Relaxed surfaces of RbNbO2 (P63/mmc)

Miller indices refer to the conventional cell with roughly a = 3.0 Å, c = 13.4 Å. A slab's termination, or an adsorbate's site, needn't be the most stable one. Unless it was free, the lattice is the bulk crystal's, which may come from another functional.

A (0001) slab (4 Nb, 8 O and 4 Rb atoms), relaxed in r2SCAN with the first 6 atoms held:
16
Lattice="3.0557 0 0 0 5.2926 0 0 0 29.3392" pbc="T T F"
O 1.528 0.882 12.578
O 0 3.528 12.578
Rb 0 0 14.67
Rb 1.528 2.646 14.67
O 0 1.764 16.761
O 1.528 4.411 16.761
Rb 0 5.286 8.08
O 1.528 0.874 10.073
O 0 3.538 10.091
Nb 0 1.767 11.303
Nb 1.528 4.398 11.317
Nb 1.528 0.879 18.036
Nb 0 3.541 18.022
O 1.528 4.401 19.248
O 0 1.772 19.266
Rb 1.528 2.653 21.259

A (0001) slab (2 Nb, 4 O and 2 Rb atoms), relaxed in r2SCAN with the first 3 atoms held:
8
Lattice="3.0557 0 0 -1.5279 2.6463 0 0 0 27.2474" pbc="T T F"
Nb 0 1.764 11.31
O 1.528 0.882 12.578
Rb 0 0 14.67
Rb 0 0 8.019
O 1.528 0.882 10.027
O 0 1.764 16.709
Nb 1.528 0.882 18.013
O 0 1.764 19.118
